Relaxed structures: Ti4Mo2Ge5

In Ti4Mo2Ge5, one Ge atom in 20 (next to 2 Ge, 4 Mo and 5 Ti) was replaced by Al, As or Pb. All runs used one cell of 44 atoms, in which the atoms and the lattice relaxed.

Ti4Mo2Ge5 (C2/c), relaxed in r2SCAN:
{"group": "C2/c", "cell": {"a": 9.444, "b": 16.818, "c": 5.189, "beta": 123.33}, "sites": [["Ge", "4e", 0, 0, 0.75], ["Ge", "8f", 0.0983, 0.4338, 0.5984], ["Ge", "8f", 0.1993, 0.2114, 0.6992], ["Mo", "4e", 0, 0.3095, 0.75], ["Mo", "4e", 0, 0.3096, 0.25], ["Ti", "8f", 0.1092, 0.1433, 0.1094], ["Ti", "8f", 0.2423, 0.4352, 0.2424]]}

Ti4Mo2Ge5 (C2/c), relaxed in PBEsol:
{"group": "C2/c", "cell": {"a": 9.373, "b": 16.742, "c": 5.156, "beta": 123.37}, "sites": [["Ge", "4e", 0, 0, 0.25], ["Ge", "8f", 0.0988, 0.4339, 0.0989], ["Ge", "8f", 0.1995, 0.2115, 0.1994], ["Mo", "4e", 0, 0.3096, 0.25], ["Mo", "4e", 0, 0.3096, 0.75], ["Ti", "8f", 0.1092, 0.1431, 0.6093], ["Ti", "8f", 0.242, 0.4349, 0.7421]]}

Ti4Mo2Ge5 (C2/c), relaxed in HSE06:
{"group": "C2/c", "cell": {"a": 9.408, "b": 16.749, "c": 5.158, "beta": 123.25}, "sites": [["Ge", "4e", 0, 0, 0.75], ["Ge", "8f", 0.0974, 0.4344, 0.0976], ["Ge", "8f", 0.1996, 0.2116, 0.1995], ["Mo", "4e", 0, 0.3097, 0.25], ["Mo", "4e", 0, 0.3098, 0.75], ["Ti", "8f", 0.1086, 0.1429, 0.6087], ["Ti", "8f", 0.2434, 0.4351, 0.7434]]}

Al substituting for Ge (next to 2 Ge, 4 Mo and 5 Ti) in Ti4Mo2Ge5 (C2/c), 1 in 20, relaxed in r2SCAN:
44
Lattice="7.9042 0.0051 -5.1877 7.9048 0.005 5.1887 -3.9578 -8.4162 -2.5943" pbc="T T T"
Ti 1.908 -7.32 -5.181
Ge 7.113 -7.298 -5.194
Ti 4.801 -5.982 -5.182
Ge 6.331 -3.547 -5.177
Ge 3.947 -8.404 -3.89
Mo 7.875 -5.217 -3.891
Mo 3.942 -3.208 -3.887
Ge 7.908 -0.002 -3.888
Ti -1.92 -7.33 -2.595
Ge 0.774 -7.298 -2.595
Ti 5.982 -7.329 -2.594
Ge 8.68 -7.288 -2.593
Ti 11.017 -6.05 -2.592
Ti 3.072 -5.984 -2.598
Ge 5.514 -4.86 -2.594
Ge 1.571 -3.559 -2.596
Al 9.516 -3.607 -2.592
Ti 7.05 -2.399 -2.591
Ge 4.73 -1.115 -2.596
Ti 9.947 -1.083 -2.592
Ge 3.945 -8.403 -1.296
Mo -0.004 -5.21 -1.296
Mo 7.874 -5.219 -1.297
Mo 3.944 -3.207 -1.3
Mo 11.879 -3.183 -1.298
Ge 10.255 -4.824 -0.077
Ti 1.908 -7.309 -0.007
Ge 7.118 -7.302 0.006
Ti 4.805 -5.988 -0.004
Ge 6.331 -3.549 -0.009
Ti 0.861 -2.405 0.013
Ti 8.764 -2.394 -0.01
Ge 3.174 -1.117 0.001
Ti 5.868 -1.082 0.001
Ge 11.082 -1.11 0
Ti 13.774 -1.074 0
Ge 2.354 -4.825 0.079
Mo 7.9 -5.208 1.297
Mo 3.976 -3.186 1.3
Ge 5.526 -4.857 2.594
Ti 7.042 -2.413 2.59
Ge 4.744 -1.099 2.597
Ti 9.943 -1.087 2.592
Ge 7.906 -0.002 3.886

Al substituting for Ge (next to 2 Ge, 4 Mo and 5 Ti) in Ti4Mo2Ge5 (C2/c), 1 in 20, relaxed in PBEsol:
44
Lattice="7.8412 0.0038 -5.1545 7.8416 0.0039 5.1551 -3.9249 -8.3775 -2.5776" pbc="T T T"
Ge 7.054 -7.267 -5.161
Ti 1.894 -7.282 -5.148
Ti 4.764 -5.965 -5.149
Ge 6.279 -3.537 -5.143
Ge 3.917 -8.369 -3.866
Mo 7.814 -5.196 -3.865
Mo 3.911 -3.193 -3.863
Ge 7.845 -0.004 -3.863
Ti -1.902 -7.291 -2.578
Ge 0.772 -7.268 -2.578
Ti 5.938 -7.29 -2.578
Ge 8.617 -7.259 -2.576
Ti 3.051 -5.966 -2.582
Ti 10.932 -6.025 -2.575
Ge 5.472 -4.834 -2.577
Al 9.437 -3.588 -2.576
Ge 1.562 -3.547 -2.579
Ti 6.986 -2.382 -2.575
Ge 4.693 -1.108 -2.579
Ti 9.872 -1.083 -2.575
Ge 3.914 -8.365 -1.288
Mo -0.001 -5.188 -1.288
Mo 7.813 -5.198 -1.29
Mo 3.913 -3.191 -1.291
Mo 11.785 -3.17 -1.29
Ge 10.175 -4.803 -0.069
Ti 1.892 -7.271 -0.006
Ge 7.059 -7.272 0.006
Ti 4.768 -5.968 -0.005
Ge 6.28 -3.538 -0.01
Ti 0.851 -2.387 0.005
Ti 8.691 -2.377 -0.003
Ge 3.145 -1.111 0.002
Ti 5.82 -1.085 0.001
Ge 10.99 -1.105 -0.002
Ti 13.663 -1.078 0
Ge 2.337 -4.803 0.07
Mo 7.839 -5.187 1.288
Mo 3.946 -3.172 1.292
Ge 5.486 -4.833 2.577
Ti 6.986 -2.399 2.574
Ge 4.709 -1.093 2.581
Ti 9.865 -1.089 2.575
Ge 7.843 -0.001 3.861

Al substituting for Ge (next to 2 Ge, 4 Mo and 5 Ti) in Ti4Mo2Ge5 (C2/c), 1 in 20, relaxed in HSE06:
44
Lattice="7.8789 0.0048 -5.1556 7.8803 0.0047 5.1577 -3.9452 -8.3819 -2.5788" pbc="T T T"
Ge 7.096 -7.279 -5.161
Ti 1.911 -7.286 -5.15
Ti 4.782 -5.963 -5.149
Ge 6.307 -3.539 -5.147
Ge 3.934 -8.369 -3.865
Mo 7.852 -5.2 -3.867
Mo 3.93 -3.192 -3.862
Ge 7.882 -0.001 -3.865
Ti -1.921 -7.297 -2.579
Ge 0.766 -7.28 -2.579
Ti 5.957 -7.297 -2.577
Ge 8.649 -7.268 -2.577
Ti 3.067 -5.965 -2.585
Ti 10.988 -6.03 -2.575
Ge 5.501 -4.836 -2.577
Al 9.482 -3.593 -2.575
Ge 1.569 -3.55 -2.579
Ti 7.032 -2.382 -2.575
Ge 4.71 -1.1 -2.58
Ti 9.906 -1.083 -2.575
Ge 3.932 -8.368 -1.288
Mo -0.003 -5.195 -1.289
Mo 7.851 -5.204 -1.288
Mo 3.933 -3.189 -1.293
Mo 11.84 -3.166 -1.29
Ge 10.222 -4.8 -0.068
Ti 1.909 -7.277 -0.006
Ge 7.102 -7.284 0.006
Ti 4.787 -5.969 -0.002
Ge 6.309 -3.541 -0.009
Ti 0.851 -2.39 0.013
Ti 8.731 -2.38 -0.008
Ge 3.168 -1.104 0.001
Ti 5.857 -1.082 0.003
Ge 11.052 -1.097 0.001
Ti 13.738 -1.074 -0.001
Ge 2.347 -4.803 0.069
Mo 7.875 -5.192 1.291
Mo 3.963 -3.171 1.293
Ge 5.511 -4.833 2.58
Ti 7.028 -2.395 2.573
Ge 4.723 -1.086 2.582
Ti 9.904 -1.086 2.577
Ge 7.881 0 3.863

As substituting for Ge (next to 2 Ge, 4 Mo and 5 Ti) in Ti4Mo2Ge5 (C2/c), 1 in 20, relaxed in r2SCAN:
44
Lattice="7.888 -0.0047 -5.191 7.8884 -0.0045 5.1917 -3.9393 -8.4039 -2.596" pbc="T T T"
Ge 3.946 -8.407 -6.49
Ti 1.914 -7.32 -5.198
Ge 7.124 -7.297 -5.188
Ti 4.817 -6.01 -5.195
Ge 6.315 -3.556 -5.199
Mo 7.904 -5.197 -3.897
Mo 3.951 -3.201 -3.895
Ti -1.907 -7.314 -2.596
Ge 0.776 -7.292 -2.596
Ti 5.98 -7.32 -2.596
Ge 8.66 -7.298 -2.595
Ti 3.093 -6.007 -2.594
Ti 10.964 -5.985 -2.598
Ge 5.524 -4.856 -2.596
Ge 1.575 -3.551 -2.595
As 9.445 -3.536 -2.597
Ti 7.012 -2.42 -2.599
Ge 4.717 -1.113 -2.593
Ti 9.915 -1.099 -2.596
Mo 0.003 -5.201 -1.297
Mo 7.907 -5.192 -1.294
Mo 3.949 -3.204 -1.296
Mo 11.826 -3.218 -1.295
Ge 7.886 -0.01 -1.298
Ti 1.917 -7.327 0.007
Ge 7.119 -7.29 -0.004
Ti 4.814 -6.001 0.006
Ge 2.388 -4.873 -0.042
Ge 10.28 -4.875 0.043
Ge 6.315 -3.555 0.009
Ti 0.866 -2.415 -0.01
Ti 8.753 -2.423 0.012
Ge 3.17 -1.112 -0.001
Ti 5.854 -1.09 0.001
Ge 11.056 -1.119 0.001
Ti 13.742 -1.095 0
Ge 3.949 -8.406 1.3
Mo 7.893 -5.204 1.296
Mo 3.937 -3.213 1.295
Ge 7.889 -0.008 1.298
Ge 5.52 -4.855 2.596
Ti 7.028 -2.409 2.597
Ge 4.709 -1.121 2.594
Ti 9.921 -1.091 2.597

As substituting for Ge (next to 2 Ge, 4 Mo and 5 Ti) in Ti4Mo2Ge5 (C2/c), 1 in 20, relaxed in PBEsol:
44
Lattice="7.8229 -0.0036 -5.1568 7.8235 -0.0034 5.1577 -3.908 -8.3671 -2.579" pbc="T T T"
Ge 3.913 -8.369 -6.448
Ti 1.896 -7.281 -5.164
Ge 7.058 -7.266 -5.153
Ti 4.774 -5.984 -5.161
Ge 6.261 -3.542 -5.165
Mo 7.837 -5.175 -3.871
Mo 3.917 -3.184 -3.869
Ti -1.89 -7.275 -2.58
Ge 0.775 -7.261 -2.578
Ti 5.932 -7.28 -2.578
Ge 8.592 -7.266 -2.579
Ti 3.067 -5.984 -2.577
Ti 10.873 -5.964 -2.581
Ge 5.478 -4.831 -2.579
Ge 1.563 -3.54 -2.578
As 9.37 -3.528 -2.58
Ti 6.963 -2.405 -2.581
Ge 4.687 -1.107 -2.576
Ti 9.836 -1.102 -2.579
Mo 0 -5.181 -1.288
Mo 7.839 -5.171 -1.286
Mo 3.916 -3.186 -1.288
Mo 11.725 -3.197 -1.287
Ge 7.822 -0.008 -1.29
Ti 1.898 -7.287 0.006
Ge 7.054 -7.259 -0.004
Ti 4.771 -5.977 0.006
Ge 2.364 -4.845 -0.038
Ge 10.19 -4.847 0.039
Ge 6.261 -3.541 0.009
Ti 0.859 -2.402 -0.006
Ti 8.681 -2.409 0.007
Ge 3.139 -1.104 -0.001
Ti 5.804 -1.09 0.001
Ge 10.96 -1.11 0.002
Ti 13.627 -1.094 0.001
Ge 3.916 -8.369 1.291
Mo 7.825 -5.183 1.289
Mo 3.901 -3.194 1.288
Ge 7.825 -0.007 1.29
Ge 5.473 -4.829 2.579
Ti 6.974 -2.392 2.58
Ge 4.678 -1.114 2.577
Ti 9.843 -1.092 2.58

As substituting for Ge (next to 2 Ge, 4 Mo and 5 Ti) in Ti4Mo2Ge5 (C2/c), 1 in 20, relaxed in HSE06:
44
Lattice="7.8613 -0.0049 -5.1593 7.8602 -0.0046 5.1577 -3.925 -8.3702 -2.579" pbc="T T T"
Ge 3.934 -8.373 -6.45
Ti 1.916 -7.288 -5.165
Ge 7.106 -7.278 -5.156
Ti 4.796 -6 -5.165
Ge 6.292 -3.547 -5.166
Mo 7.879 -5.179 -3.872
Mo 3.937 -3.182 -3.872
Ti -1.908 -7.28 -2.579
Ge 0.769 -7.271 -2.579
Ti 5.951 -7.286 -2.581
Ge 8.622 -7.279 -2.579
Ti 3.09 -5.994 -2.576
Ti 10.926 -5.964 -2.584
Ge 5.507 -4.831 -2.58
Ge 1.572 -3.543 -2.579
As 9.419 -3.53 -2.583
Ti 6.998 -2.403 -2.584
Ge 4.696 -1.1 -2.576
Ti 9.871 -1.102 -2.581
Mo 0.002 -5.184 -1.288
Mo 7.883 -5.173 -1.288
Mo 3.934 -3.187 -1.287
Mo 11.783 -3.201 -1.288
Ge 7.859 -0.011 -1.291
Ti 1.918 -7.295 0.006
Ge 7.1 -7.27 -0.006
Ti 4.792 -5.987 0.005
Ge 10.243 -4.852 0.041
Ge 2.377 -4.849 -0.041
Ge 6.291 -3.545 0.008
Ti 0.86 -2.396 -0.012
Ti 8.718 -2.402 0.009
Ge 3.165 -1.097 -0.002
Ti 5.841 -1.089 -0.001
Ge 11.023 -1.104 -0.001
Ti 13.702 -1.095 -0.001
Ge 3.936 -8.372 1.292
Mo 7.866 -5.188 1.286
Mo 3.92 -3.195 1.286
Ge 7.862 -0.01 1.288
Ge 5.503 -4.83 2.578
Ti 7.006 -2.391 2.583
Ge 4.685 -1.107 2.577
Ti 9.879 -1.091 2.579

Pb substituting for Ge (next to 2 Ge, 4 Mo and 5 Ti) in Ti4Mo2Ge5 (C2/c), 1 in 20, relaxed in r2SCAN:
44
Lattice="7.9426 -0.0014 -5.2042 7.9438 -0.0005 5.2061 -3.9709 -8.4605 -2.6038" pbc="T T T"
Ti 1.924 -7.365 -5.212
Ge 7.166 -7.314 -5.241
Ti 4.843 -6.03 -5.199
Ge 6.385 -3.567 -5.193
Ge 3.96 -8.45 -3.906
Mo 7.864 -5.296 -3.924
Mo 3.978 -3.217 -3.9
Ge 7.938 -0.017 -3.896
Ti -1.925 -7.387 -2.597
Ti 6.018 -7.38 -2.614
Ge 0.78 -7.344 -2.609
Ge 8.74 -7.331 -2.598
Ti 11.132 -6.132 -2.6
Ti 3.091 -6.023 -2.604
Ge 5.527 -4.898 -2.607
Ge 1.596 -3.583 -2.611
Pb 9.524 -3.557 -2.594
Ti 6.937 -2.389 -2.596
Ge 4.698 -1.094 -2.609
Ti 10.008 -0.975 -2.598
Ge 3.962 -8.439 -1.297
Mo 7.849 -5.311 -1.277
Mo 0.028 -5.233 -1.306
Mo 3.985 -3.216 -1.304
Mo 12.016 -3.229 -1.271
Ti 0.838 -2.365 -0.093
Ti 1.919 -7.367 0.006
Ge 7.153 -7.368 0.032
Ti 4.867 -6.026 -0.005
Ge 2.415 -4.895 -0.02
Ge 10.345 -4.892 0.025
Ge 6.385 -3.571 -0.009
Ge 3.191 -1.141 0.023
Ti 5.893 -1.094 0.006
Ge 11.137 -1.13 -0.02
Ti 13.836 -1.087 -0.003
Ti 8.776 -2.36 0.092
Mo 7.956 -5.248 1.302
Mo 4.075 -3.226 1.275
Ge 5.583 -4.908 2.606
Ti 7.066 -2.478 2.596
Ge 4.77 -1.127 2.609
Ti 9.975 -1.107 2.602
Ge 7.939 -0.005 3.895

Pb substituting for Ge (next to 2 Ge, 4 Mo and 5 Ti) in Ti4Mo2Ge5 (C2/c), 1 in 20, relaxed in PBEsol:
44
Lattice="7.8789 0.0007 -5.1696 7.88 0.0016 5.1713 -3.9413 -8.422 -2.5864" pbc="T T T"
Ti 1.902 -7.326 -5.177
Ge 7.108 -7.282 -5.206
Ti 4.804 -6.008 -5.165
Ge 6.332 -3.552 -5.158
Ge 3.926 -8.409 -3.88
Mo 7.803 -5.269 -3.897
Mo 3.945 -3.2 -3.874
Ge 7.874 -0.014 -3.871
Ti -1.911 -7.348 -2.579
Ge 0.775 -7.311 -2.59
Ti 5.969 -7.339 -2.596
Ge 8.669 -7.299 -2.582
Ti 11.034 -6.101 -2.583
Ti 3.065 -5.999 -2.586
Ge 5.483 -4.872 -2.59
Ge 1.583 -3.567 -2.594
Pb 9.446 -3.54 -2.576
Ti 6.885 -2.371 -2.58
Ge 4.663 -1.087 -2.591
Ti 9.929 -0.976 -2.581
Ge 3.928 -8.399 -1.289
Mo 7.788 -5.285 -1.269
Mo 0.025 -5.208 -1.298
Mo 3.951 -3.199 -1.296
Mo 11.917 -3.209 -1.264
Ti 0.834 -2.355 -0.088
Ti 1.901 -7.325 0.006
Ge 7.086 -7.332 0.032
Ti 4.821 -6.002 -0.004
Ge 2.392 -4.868 -0.02
Ge 10.262 -4.866 0.025
Ge 6.332 -3.554 -0.01
Ge 3.163 -1.131 0.023
Ti 5.845 -1.092 0.005
Ge 11.045 -1.12 -0.02
Ti 13.725 -1.085 -0.002
Ti 8.708 -2.344 0.088
Mo 7.89 -5.221 1.293
Mo 4.039 -3.208 1.268
Ge 5.536 -4.881 2.589
Ti 7.009 -2.455 2.58
Ge 4.733 -1.116 2.591
Ti 9.897 -1.104 2.583
Ge 7.875 -0.004 3.87

Pb substituting for Ge (next to 2 Ge, 4 Mo and 5 Ti) in Ti4Mo2Ge5 (C2/c), 1 in 20, relaxed in HSE06:
44
Lattice="7.9165 -0.0053 -5.1717 7.9172 -0.0047 5.1728 -3.9533 -8.4234 -2.587" pbc="T T T"
Ti 1.929 -7.334 -5.18
Ge 7.155 -7.299 -5.204
Ti 4.826 -6.018 -5.166
Ge 6.365 -3.561 -5.162
Ge 3.951 -8.417 -3.881
Mo 7.844 -5.282 -3.896
Mo 3.968 -3.202 -3.878
Ge 7.911 -0.021 -3.873
Ti -1.923 -7.351 -2.578
Ge 0.773 -7.326 -2.592
Ti 5.997 -7.346 -2.6
Ge 8.71 -7.317 -2.581
Ti 11.102 -6.113 -2.582
Ti 3.088 -6.009 -2.589
Ge 5.513 -4.875 -2.59
Ge 1.595 -3.572 -2.595
Pb 9.499 -3.551 -2.579
Ti 6.925 -2.376 -2.577
Ge 4.68 -1.087 -2.592
Ti 9.963 -0.978 -2.583
Ge 3.955 -8.406 -1.29
Mo 7.828 -5.293 -1.272
Mo 0.03 -5.217 -1.297
Mo 3.973 -3.201 -1.295
Mo 11.976 -3.217 -1.264
Ti 0.831 -2.347 -0.089
Ti 1.927 -7.336 0.007
Ge 7.14 -7.349 0.028
Ti 4.851 -6.011 -0.004
Ge 2.407 -4.872 -0.021
Ge 10.31 -4.874 0.024
Ge 6.363 -3.565 -0.008
Ge 3.187 -1.126 0.022
Ti 5.881 -1.099 0.005
Ge 11.105 -1.122 -0.02
Ti 13.796 -1.095 -0.002
Ti 8.744 -2.351 0.086
Mo 7.931 -5.234 1.295
Mo 4.061 -3.21 1.266
Ge 5.569 -4.884 2.589
Ti 7.046 -2.46 2.578
Ge 4.743 -1.113 2.592
Ti 9.935 -1.11 2.587
Ge 7.912 -0.008 3.871
